Relaxed structures from a DFT study of these cases:
- a 2-atom W cluster on β-Si3N4(10-10) with 4.5 NH2 and 4.5 NH per nm²
- a single W adatom on β-Si3N4(10-10) with 4.5 NH2 and 4.5 NH per nm²
- a 3-atom W cluster on β-Si3N4(10-10) with 4.5 NH2 and 4.5 NH per nm²
- a 4-atom W cluster on β-Si3N4(10-10) with 4.5 NH2 and 4.5 NH per nm²
- a 5-atom W cluster on β-Si3N4(10-10) with 4.5 NH2 and 4.5 NH per nm²
- a 6-atom W cluster on β-Si3N4(10-10) with 4.5 NH2 and 4.5 NH per nm²

They can include metastable forms and reference structures, such as a clean host or a free molecule. Learned potentials proposed many of the starting structures, and made any amorphous part.

A slab (H30N54Si36W6), relaxed in rev-vdW-DF2 with the first 48 atoms held:
126
Lattice="11.5584 0 0 -1.5723 11.451 0 0 0 27.6" pbc="T T F"
H 10.956 0.417 2
H 8.768 2.326 2
H 6.58 4.234 2
H 4.391 6.142 2
H 2.203 8.051 2
H 0.014 9.96 2
H 4.838 0.961 3.159
H 2.649 2.87 3.159
H 0.461 4.778 3.159
H 9.831 6.686 3.159
H 7.642 8.595 3.159
H 5.454 10.504 3.159
Si 10.872 0.317 3.477
Si 8.683 2.225 3.477
Si 6.495 4.134 3.477
Si 4.306 6.042 3.477
Si 2.118 7.951 3.477
Si -0.071 9.859 3.477
N 5.232 0.477 3.956
N 9.247 0.663 3.975
N 3.044 2.386 3.956
N 7.058 2.571 3.975
N 0.855 4.294 3.956
N 4.87 4.48 3.975
N 10.225 6.203 3.956
N 2.681 6.388 3.975
N 8.037 8.111 3.956
N 0.493 8.297 3.975
N 5.848 10.02 3.956
N 9.863 10.205 3.975
N 0.355 1.511 4.179
N 9.725 3.42 4.179
N 7.536 5.328 4.179
N 5.348 7.237 4.179
N 3.159 9.145 4.179
N 0.971 11.054 4.179
Si 1.998 1.186 4.629
Si -0.19 3.095 4.629
Si 9.18 5.004 4.629
Si 6.991 6.912 4.629
Si 4.803 8.82 4.629
Si 2.614 10.729 4.629
Si 6.138 1.516 4.997
Si 3.95 3.425 4.997
Si 1.761 5.333 4.997
Si -0.427 7.242 4.997
Si 8.943 9.15 4.997
Si 6.754 11.059 4.997
N 2.879 4.419 5.943
N 0.693 6.324 5.944
N 7.261 0.603 5.966
N 5.06 2.5 5.953
N 10.054 8.224 5.955
N 7.874 10.147 5.966
N 2.112 1.278 6.369
N -0.067 3.207 6.374
N 9.28 5.099 6.368
N 7.091 7.001 6.37
N 4.904 8.905 6.372
N 2.723 10.817 6.37
Si 3.243 0.368 7.337
Si 1.05 2.274 7.321
Si 10.411 4.189 7.321
Si 8.225 6.1 7.337
Si 6.044 8.007 7.339
Si 3.857 9.917 7.339
Si 7.406 0.759 7.705
Si 5.209 2.662 7.681
Si 3.048 4.593 7.661
Si 0.852 6.504 7.664
Si 10.205 8.382 7.684
Si 8.022 10.302 7.706
N 4.672 4.255 8.12
N 2.507 6.185 8.093
N 0.298 8.065 8.129
N 9.051 0.436 8.217
N 6.842 2.344 8.166
N 9.668 9.957 8.169
N 4.129 1.48 8.312
N 1.966 3.384 8.326
N -0.174 5.247 8.321
N 9.191 7.143 8.309
N 6.975 9.08 8.309
N 4.772 11.002 8.31
N 0.167 1.257 8.414
N 9.518 3.184 8.417
N 7.347 5.102 8.461
N 5.169 7 8.474
N 2.97 8.918 8.471
N 0.792 10.818 8.457
Si 10.115 1.641 8.93
Si 7.889 3.511 8.923
Si 5.704 5.399 8.925
Si 3.524 7.335 8.904
Si 1.31 9.233 8.925
Si -0.859 11.141 8.922
H 2.452 2.87 9.089
H -0.703 5.604 9.15
H 4.203 1.251 9.303
H 9.073 7.073 9.321
H 6.947 8.925 9.316
H 4.795 10.804 9.309
W 0.909 4.316 10.159
N 7.829 3.207 10.624
N 5.515 5.079 10.596
N 1.036 9.005 10.6
N -1.143 11.039 10.625
N 10.036 1.546 10.716
N 3.411 7.207 10.703
H 10.35 0.595 10.989
H 9.052 1.73 10.987
H 6.895 3.326 11.021
H 4.611 4.735 10.975
H 0.802 8.07 10.985
H -0.899 10.13 11.024
H 4.352 7.024 11.073
H 3.074 8.11 11.063
H 0.879 0.336 11.179
H 8.505 3.755 11.181
H 6.125 5.459 11.318
H 1.321 9.669 11.317
W 2.047 5.638 11.717
W -0.233 3.025 11.837
W 2.175 3.107 12.298
W -0.464 5.428 12.303
W 1.068 4.506 13.836
